Relaxed structures from a DFT study of interstitial B at the Frank partial of interstitial type in Si (Fd-3m)

They can include metastable forms and reference structures, such as a clean host or a free molecule. Learned potentials proposed many of the starting structures, and made any amorphous part.

The defect in the dipole's cell (BSi624, net moment 1 μB), relaxed in r2SCAN:
625
Lattice="20.0514 -20.3168 -0.0005 20.2121 20.3168 -0.0013 0 0 15.3992" pbc="T T T"
Si 25.354 -12.399 0.018
Si 18.653 -9.753 0.018
Si 14.12 -9.156 0.006
Si 20.904 -9.002 0.035
Si 14.138 -6.766 0.042
Si 27.791 3.157 0.004
Si 23.319 5.932 0.049
Si 25.546 6.825 0.026
Si 18.798 9.021 0.033
Si 21.044 9.777 0.011
Si 14.341 12.389 0.023
Si 25.37 -10.058 0.052
Si 27.656 -9.536 0.093
Si 27.658 -7.157 0.105
Si 20.936 -6.647 0.069
Si 29.933 -6.619 0.118
Si 23.219 -5.953 0.085
Si 16.373 -5.896 0.063
Si 23.286 -3.565 0.114
Si 16.388 -3.517 0.11
Si 11.802 -2.811 0.118
Si 25.59 -2.838 0.128
Si 18.666 -2.736 0.115
Si 25.474 -0.382 0.145
Si 27.517 0.809 0.061
Si 21.026 2.757 0.106
Si 16.45 3.601 0.127
Si 23.296 3.553 0.09
Si 16.494 5.977 0.09
Si 9.777 6.554 0.126
Si 18.772 6.67 0.067
Si 12.043 7.128 0.111
Si 12.043 9.505 0.094
Si 14.325 10.047 0.054
Si 29.956 -4.246 0.17
Si 18.706 -0.364 0.176
Si 20.975 0.384 0.165
Si 14.164 2.889 0.158
Si 9.756 4.159 0.172
Si 14.176 0.469 0.271
B 28.985 -0.379 0.408
Si 11.914 -0.296 0.423
Si 8.298 -1.335 1.477
Si 6.01 -1.134 1.604
Si 33.763 -1.122 1.714
Si 5.949 1.127 1.661
Si 33.791 1.145 1.707
Si 31.543 1.441 1.656
Si 3.839 1.956 1.75
Si 22.084 18.354 1.743
Si 19.742 -19.145 1.767
Si 6.386 -4.76 1.844
Si 8.505 -3.63 1.842
Si 35.866 -1.957 1.771
Si 37.806 1.98 1.757
Si 22.13 16.013 1.841
Si 19.937 19.16 1.767
Si 24.113 -16.062 1.875
Si 17.556 -15.994 1.852
Si 19.751 -15.203 1.865
Si 26.44 -13.255 1.942
Si 13.088 -13.185 1.877
Si 19.752 -12.872 1.903
Si 15.271 -12.219 1.896
Si 21.986 -12.145 1.92
Si 15.278 -9.864 1.928
Si 10.811 -9.562 1.896
Si 17.507 -9.011 1.947
Si 10.858 -7.186 1.89
Si 33.341 -4.746 1.914
Si 35.634 -4.255 1.883
Si 31.192 3.716 1.861
Si 6.358 4.737 1.899
Si 33.315 4.811 1.852
Si 28.838 7.24 1.893
Si 22.192 9.042 1.94
Si 28.886 9.614 1.894
Si 24.417 9.907 1.922
Si 17.707 12.153 1.921
Si 24.428 12.261 1.888
Si 19.94 12.886 1.898
Si 13.26 13.245 1.949
Si 26.614 13.233 1.867
Si 19.937 15.217 1.861
Si 28.742 -10.45 2.023
Si 22.011 -9.809 1.957
Si 24.286 -9.185 1.977
Si 31.015 -7.53 2.037
Si 24.314 -6.821 2.006
Si 17.527 -6.65 1.983
Si 26.593 -6.205 2.025
Si 12.981 -6.028 1.971
Si 19.791 -5.876 1.997
Si 12.971 -3.592 2.033
Si 19.83 -3.512 2.031
Si 22.123 -2.778 2.041
Si 15.232 -2.737 2.043
Si 24.458 2.778 2.018
Si 19.879 3.533 2.032
Si 26.694 3.691 2.024
Si 19.913 5.897 1.994
Si 26.701 6.112 1.968
Si 13.109 6.197 2.039
Si 22.172 6.68 1.975
Si 15.388 6.821 2.013
Si 8.693 7.489 2.035
Si 15.412 9.184 1.981
Si 17.685 9.817 1.956
Si 10.962 10.416 2.025
Si 26.65 -3.796 2.058
Si 22.141 -0.4 2.085
Si 17.571 0.422 2.11
Si 24.411 0.38 2.116
Si 17.594 2.798 2.054
Si 10.79 3.153 2.132
Si 13.07 3.792 2.075
Si 28.958 -3.3 2.17
Si 15.306 -0.343 2.168
Si 29.047 -0.929 2.351
Si 10.874 0.716 2.424
Si 8.822 -0.066 3.34
Si 30.949 0.038 3.416
Si 5.031 -1.922 3.552
Si 7.146 1.596 3.583
Si 34.719 1.951 3.644
Si 20.751 -18.342 3.7
Si 32.613 -1.605 3.657
Si 2.876 -1.154 3.659
Si 36.853 -1.146 3.699
Si 2.838 1.158 3.675
Si 36.856 1.168 3.701
Si 18.937 18.354 3.703
Si 20.826 -16 3.787
Si 23.043 -15.264 3.803
Si 16.466 -15.221 3.783
Si 23.076 -12.95 3.843
Si 16.434 -12.9 3.819
Si 18.646 -12.095 3.832
Si 11.957 -10.225 3.822
Si 9.709 -6.533 3.805
Si 5.181 -4.21 3.76
Si 9.728 -4.145 3.79
Si 32.268 -3.89 3.84
Si 7.441 3.88 3.821
Si 29.96 4.19 3.798
Si 34.511 4.24 3.773
Si 29.983 6.577 3.81
Si 32.124 7.729 3.805
Si 27.738 10.265 3.82
Si 21.05 12.117 3.827
Si 27.784 12.627 3.798
Si 23.261 12.93 3.809
Si 16.619 12.953 3.846
Si 23.225 15.25 3.771
Si 16.651 15.266 3.81
Si 18.864 16.012 3.784
Si 25.355 -12.395 3.867
Si 25.373 -10.053 3.901
Si 18.653 -9.755 3.868
Si 27.657 -9.526 3.942
Si 14.119 -9.16 3.857
Si 20.901 -9.007 3.885
Si 14.139 -6.769 3.892
Si 20.93 -6.656 3.919
Si 23.21 -5.969 3.934
Si 16.375 -5.897 3.912
Si 27.912 2.817 3.897
Si 23.311 3.544 3.945
Si 23.324 5.926 3.903
Si 16.495 5.976 3.94
Si 18.772 6.67 3.917
Si 25.549 6.822 3.892
Si 18.798 9.021 3.883
Si 25.573 9.208 3.854
Si 12.043 9.505 3.947
Si 21.044 9.777 3.863
Si 14.325 10.046 3.905
Si 14.342 12.389 3.874
Si 27.662 -7.144 3.953
Si 29.943 -6.622 3.992
Si 23.261 -3.592 3.965
Si 16.392 -3.517 3.958
Si 25.549 -2.886 3.982
Si 11.802 -2.811 3.968
Si 18.672 -2.737 3.962
Si 25.572 -0.461 4.043
Si 18.722 -0.365 4.021
Si 21.001 0.381 4.009
Si 21.037 2.755 3.957
Si 14.165 2.887 4.007
Si 16.45 3.601 3.977
Si 9.754 4.159 4.022
Si 9.776 6.555 3.975
Si 12.042 7.128 3.962
Si 29.97 -4.25 4.057
Si 27.866 0.255 4.097
Si 14.175 0.468 4.12
Si 11.914 -0.297 4.272
Si 8.295 -1.336 5.327
Si 31.415 1.339 5.381
Si 6.007 -1.133 5.455
Si 5.944 1.128 5.513
Si 33.7 1.143 5.517
Si 19.761 -19.145 5.636
Si 35.878 -1.955 5.635
Si 33.779 -1.119 5.588
Si 3.832 1.956 5.605
Si 37.833 1.983 5.637
Si 22.087 18.356 5.597
Si 19.94 19.161 5.627
Si 24.113 -16.062 5.726
Si 17.557 -15.992 5.705
Si 19.752 -15.201 5.717
Si 13.079 -13.207 5.727
Si 15.263 -12.23 5.746
Si 10.81 -9.569 5.745
Si 10.858 -7.19 5.739
Si 6.385 -4.759 5.695
Si 35.637 -4.254 5.736
Si 8.504 -3.63 5.692
Si 31.187 3.644 5.692
Si 6.357 4.737 5.749
Si 33.303 4.783 5.705
Si 28.836 7.223 5.742
Si 28.885 9.602 5.743
Si 24.427 12.261 5.74
Si 19.939 12.888 5.748
Si 26.612 13.233 5.718
Si 19.939 15.218 5.713
Si 22.13 16.017 5.69
Si 26.439 -13.255 5.792
Si 19.754 -12.871 5.754
Si 21.988 -12.144 5.771
Si 15.274 -9.872 5.779
Si 22.012 -9.809 5.807
Si 24.288 -9.184 5.827
Si 17.503 -9.017 5.796
Si 17.524 -6.655 5.833
Si 12.981 -6.03 5.82
Si 19.787 -5.881 5.847
Si 33.345 -4.747 5.763
Si 26.743 3.593 5.835
Si 19.914 5.895 5.844
Si 26.722 6.044 5.797
Si 22.174 6.677 5.825
Si 22.192 9.039 5.79
Si 15.412 9.183 5.83
Si 17.684 9.817 5.805
Si 24.417 9.906 5.774
Si 17.708 12.152 5.772
Si 13.261 13.244 5.801
Si 28.742 -10.448 5.871
Si 31.016 -7.534 5.898
Si 24.313 -6.82 5.857
Si 26.594 -6.205 5.879
Si 26.635 -3.796 5.906
Si 12.972 -3.594 5.881
Si 19.824 -3.516 5.883
Si 22.114 -2.787 5.892
Si 15.234 -2.738 5.891
Si 22.154 -0.409 5.933
Si 24.479 2.749 5.864
Si 17.596 2.796 5.902
Si 19.883 3.531 5.879
Si 13.069 3.79 5.922
Si 13.109 6.193 5.887
Si 15.387 6.821 5.861
Si 8.692 7.49 5.885
Si 10.963 10.413 5.881
Si 28.917 -3.17 5.969
Si 15.309 -0.344 6.014
Si 17.577 0.42 5.953
Si 24.431 0.35 5.958
Si 10.789 3.152 5.98
Si 28.836 -0.721 6.218
Si 10.874 0.716 6.272
Si 8.824 -0.066 7.187
Si 30.857 0.059 7.23
Si 5.03 -1.92 7.405
Si 7.149 1.596 7.429
Si 32.54 -1.595 7.481
Si 2.875 -1.155 7.516
Si 2.84 1.157 7.537
Si 36.803 1.169 7.54
Si 34.646 1.935 7.47
Si 20.753 -18.342 7.569
Si 20.826 -16 7.639
Si 16.459 -15.229 7.635
Si 5.18 -4.208 7.61
Si 9.729 -4.146 7.638
Si 36.852 -1.144 7.562
Si 29.964 4.16 7.639
Si 34.502 4.229 7.626
Si 27.785 12.622 7.646
Si 23.222 15.257 7.62
Si 18.865 16.013 7.636
Si 18.936 18.356 7.562
Si 23.043 -15.263 7.654
Si 23.076 -12.95 7.694
Si 16.428 -12.907 7.668
Si 25.356 -12.395 7.718
Si 18.641 -12.1 7.682
Si 11.956 -10.231 7.67
Si 18.649 -9.759 7.718
Si 14.117 -9.164 7.706
Si 20.898 -9.011 7.735
Si 14.137 -6.772 7.741
Si 9.709 -6.536 7.653
Si 32.256 -3.885 7.68
Si 7.441 3.88 7.67
Si 23.329 5.914 7.747
Si 29.986 6.555 7.653
Si 25.565 6.786 7.721
Si 32.12 7.72 7.653
Si 18.795 9.022 7.732
Si 25.58 9.185 7.692
Si 21.04 9.78 7.708
Si 27.739 10.258 7.666
Si 21.048 12.12 7.676
Si 14.345 12.388 7.724
Si 23.255 12.94 7.654
Si 16.621 12.953 7.697
Si 16.653 15.266 7.661
Si 25.373 -10.052 7.751
Si 27.659 -9.527 7.792
Si 27.658 -7.145 7.803
Si 20.926 -6.66 7.769
Si 29.924 -6.574 7.82
Si 23.205 -5.973 7.785
Si 16.372 -5.899 7.762
Si 23.251 -3.596 7.817
Si 16.388 -3.52 7.808
Si 25.537 -2.889 7.839
Si 11.802 -2.812 7.816
Si 18.667 -2.739 7.811
Si 21.04 2.75 7.803
Si 27.894 2.818 7.792
Si 23.319 3.531 7.785
Si 16.447 3.601 7.823
Si 16.492 5.976 7.788
Si 9.776 6.554 7.824
Si 18.768 6.671 7.763
Si 12.044 7.12 7.81
Si 12.047 9.493 7.793
Si 14.326 10.045 7.755
Si 29.942 -4.173 7.865
Si 25.527 -0.465 7.933
Si 18.72 -0.367 7.866
Si 20.999 0.377 7.851
Si 14.163 2.887 7.855
Si 9.754 4.159 7.871
Si 14.174 0.468 7.965
Si 11.914 -0.298 8.119
Si 27.788 0.29 8.096
Si 8.301 -1.335 9.175
Si 31.354 1.328 9.24
Si 6.014 -1.133 9.305
Si 33.716 -1.122 9.424
Si 5.956 1.127 9.364
Si 33.645 1.14 9.366
Si 19.721 -19.145 9.487
Si 6.387 -4.758 9.542
Si 8.506 -3.629 9.54
Si 35.831 -1.948 9.477
Si 3.847 1.957 9.454
Si 37.778 1.976 9.487
Si 22.128 16.016 9.543
Si 22.082 18.356 9.454
Si 19.933 19.161 9.485
Si 24.114 -16.061 9.576
Si 17.551 -15.998 9.556
Si 19.747 -15.206 9.567
Si 26.44 -13.256 9.641
Si 13.075 -13.211 9.577
Si 19.749 -12.874 9.604
Si 15.259 -12.233 9.596
Si 21.984 -12.147 9.621
Si 15.272 -9.875 9.628
Si 10.81 -9.571 9.593
Si 17.501 -9.02 9.646
Si 10.858 -7.192 9.588
Si 33.34 -4.745 9.605
Si 35.63 -4.251 9.58
Si 31.174 3.638 9.551
Si 6.359 4.737 9.599
Si 33.294 4.777 9.558
Si 28.839 7.215 9.586
Si 22.189 9.042 9.631
Si 28.887 9.596 9.588
Si 24.411 9.916 9.599
Si 17.707 12.153 9.624
Si 24.426 12.268 9.575
Si 19.939 12.888 9.6
Si 13.258 13.246 9.646
Si 26.612 13.236 9.563
Si 19.936 15.219 9.565
Si 28.741 -10.451 9.72
Si 22.008 -9.812 9.657
Si 24.284 -9.188 9.677
Si 31.013 -7.537 9.712
Si 24.308 -6.825 9.708
Si 17.52 -6.658 9.683
Si 26.588 -6.212 9.73
Si 12.98 -6.031 9.669
Si 19.783 -5.884 9.697
Si 12.97 -3.595 9.731
Si 19.817 -3.52 9.734
Si 22.104 -2.789 9.745
Si 15.232 -2.739 9.741
Si 17.59 2.796 9.747
Si 24.463 2.751 9.722
Si 19.875 3.533 9.719
Si 26.725 3.604 9.71
Si 19.909 5.896 9.687
Si 26.716 6.054 9.656
Si 13.11 6.193 9.739
Si 22.168 6.681 9.66
Si 15.388 6.821 9.712
Si 8.693 7.488 9.734
Si 15.412 9.184 9.681
Si 17.685 9.818 9.657
Si 10.962 10.411 9.712
Si 26.624 -3.803 9.758
Si 28.904 -3.172 9.822
Si 22.121 -0.411 9.79
Si 17.566 0.42 9.795
Si 24.386 0.352 9.826
Si 10.79 3.152 9.83
Si 13.07 3.79 9.773
Si 15.302 -0.344 9.861
Si 10.878 0.716 10.121
Si 28.791 -0.727 10.162
Si 8.829 -0.068 11.039
Si 30.819 0.057 11.121
Si 5.038 -1.923 11.252
Si 32.508 -1.597 11.344
Si 7.156 1.596 11.282
Si 34.571 1.921 11.344
Si 20.756 -18.342 11.4
Si 2.885 -1.155 11.362
Si 36.812 -1.146 11.41
Si 2.843 1.156 11.376
Si 36.746 1.168 11.4
Si 18.906 18.358 11.409
Si 20.826 -16.001 11.487
Si 23.043 -15.265 11.503
Si 16.453 -15.234 11.484
Si 23.074 -12.952 11.543
Si 16.422 -12.911 11.518
Si 18.636 -12.103 11.532
Si 11.956 -10.228 11.52
Si 9.709 -6.532 11.501
Si 5.183 -4.211 11.459
Si 9.729 -4.144 11.487
Si 32.258 -3.895 11.527
Si 7.443 3.881 11.52
Si 29.957 4.169 11.498
Si 34.494 4.222 11.477
Si 29.987 6.564 11.505
Si 25.53 6.853 11.537
Si 32.121 7.724 11.503
Si 25.564 9.228 11.523
Si 27.738 10.268 11.507
Si 21.051 12.116 11.525
Si 27.785 12.629 11.491
Si 23.262 12.929 11.504
Si 16.616 12.957 11.546
Si 23.226 15.249 11.47
Si 16.643 15.272 11.511
Si 18.856 16.014 11.486
Si 25.354 -12.4 11.567
Si 25.369 -10.058 11.6
Si 18.646 -9.762 11.568
Si 27.654 -9.537 11.642
Si 14.117 -9.163 11.555
Si 20.895 -9.014 11.585
Si 14.136 -6.771 11.591
Si 20.922 -6.662 11.619
Si 29.931 -6.635 11.643
Si 23.201 -5.977 11.636
Si 16.372 -5.9 11.612
Si 21.018 2.757 11.646
Si 23.287 3.554 11.621
Si 23.312 5.935 11.588
Si 16.494 5.976 11.638
Si 18.772 6.669 11.614
Si 18.798 9.02 11.582
Si 12.043 9.505 11.64
Si 21.044 9.776 11.558
Si 14.324 10.049 11.604
Si 14.339 12.393 11.574
Si 27.653 -7.158 11.65
Si 29.96 -4.266 11.653
Si 23.242 -3.6 11.669
Si 16.386 -3.52 11.659
Si 25.528 -2.896 11.69
Si 11.803 -2.811 11.666
Si 18.664 -2.739 11.663
Si 18.694 -0.366 11.712
Si 20.956 0.384 11.692
Si 27.871 2.847 11.674
Si 14.165 2.887 11.706
Si 16.45 3.6 11.674
Si 9.756 4.159 11.721
Si 9.777 6.554 11.674
Si 12.043 7.128 11.659
Si 25.478 -0.471 11.791
Si 14.177 0.468 11.818
Si 11.916 -0.296 11.971
Si 27.724 0.288 12.041
Si 8.302 -1.336 13.027
Si 6.014 -1.134 13.155
Si 5.953 1.127 13.211
Si 31.23 1.295 13.172
Si 19.74 -19.147 13.317
Si 35.798 -1.938 13.336
Si 33.672 -1.121 13.298
Si 33.552 1.139 13.253
Si 3.842 1.956 13.3
Si 37.804 1.977 13.307
Si 22.087 18.352 13.292
Si 19.94 19.16 13.317
Si 24.115 -16.062 13.425
Si 17.555 -15.997 13.402
Si 19.749 -15.205 13.415
Si 13.073 -13.209 13.427
Si 15.258 -12.233 13.446
Si 10.81 -9.561 13.441
Si 10.857 -7.185 13.437
Si 6.387 -4.761 13.393
Si 35.621 -4.246 13.433
Si 8.506 -3.631 13.391
Si 31.171 3.634 13.402
Si 6.359 4.737 13.449
Si 33.293 4.778 13.405
Si 28.836 7.245 13.427
Si 28.885 9.617 13.433
Si 24.429 12.261 13.434
Si 19.939 12.886 13.447
Si 26.614 13.232 13.414
Si 19.936 15.217 13.411
Si 22.13 16.012 13.39
Si 26.44 -13.256 13.491
Si 19.75 -12.874 13.452
Si 21.984 -12.148 13.47
Si 15.272 -9.874 13.478
Si 22.008 -9.813 13.507
Si 24.283 -9.192 13.528
Si 17.502 -9.018 13.496
Si 17.522 -6.656 13.534
Si 12.981 -6.027 13.519
Si 19.785 -5.881 13.548
Si 33.331 -4.74 13.465
Si 26.636 3.772 13.475
Si 19.911 5.897 13.542
Si 26.675 6.161 13.459
Si 22.17 6.682 13.518
Si 22.191 9.042 13.486
Si 15.412 9.184 13.53
Si 17.685 9.817 13.505
Si 24.417 9.907 13.463
Si 17.707 12.152 13.47
Si 13.255 13.249 13.499
Si 28.741 -10.452 13.571
Si 31.011 -7.531 13.574
Si 24.305 -6.829 13.557
Si 26.586 -6.227 13.582
Si 26.628 -3.821 13.599
Si 12.97 -3.592 13.581
Si 19.819 -3.517 13.586
Si 28.952 -3.352 13.603
Si 22.107 -2.781 13.596
Si 15.232 -2.737 13.592
Si 22.07 -0.402 13.623
Si 24.302 0.384 13.638
Si 17.591 2.798 13.602
Si 24.426 2.788 13.551
Si 19.876 3.534 13.576
Si 13.071 3.792 13.623
Si 13.11 6.197 13.588
Si 15.388 6.821 13.561
Si 8.693 7.487 13.584
Si 10.961 10.415 13.569
Si 15.305 -0.343 13.716
Si 17.569 0.422 13.655
Si 10.791 3.153 13.681
Si 28.8 -0.991 13.931
Si 10.877 0.717 13.972
Si 8.827 -0.066 14.889
Si 5.034 -1.923 15.101
Si 7.152 1.596 15.131
Si 34.641 1.938 15.145
Si 20.754 -18.343 15.245
Si 32.48 -1.574 15.233
Si 2.878 -1.156 15.208
Si 36.842 -1.144 15.239
Si 30.819 0.15 15.196
Si 2.841 1.156 15.223
Si 36.798 1.17 15.218
Si 18.928 18.355 15.244
Si 20.826 -16.001 15.335
Si 16.462 -15.227 15.332
Si 5.182 -4.211 15.309
Si 9.729 -4.145 15.339
Si 29.978 4.236 15.335
Si 34.505 4.232 15.319
Si 27.785 12.626 15.345
Si 23.225 15.249 15.32
Si 18.86 16.012 15.332
Si 23.043 -15.265 15.352
Si 23.074 -12.952 15.392
Si 16.43 -12.904 15.366
Si 18.643 -12.095 15.381
Si 11.958 -10.213 15.369
Si 9.709 -6.534 15.354
Si 32.254 -3.882 15.394
Si 7.442 3.88 15.371
Si 29.99 6.609 15.352
Si 32.128 7.745 15.353
Si 25.572 9.21 15.396
Si 27.739 10.264 15.365
Si 21.05 12.117 15.375
Si 23.261 12.929 15.357
Si 16.617 12.955 15.392
Si 16.646 15.269 15.356
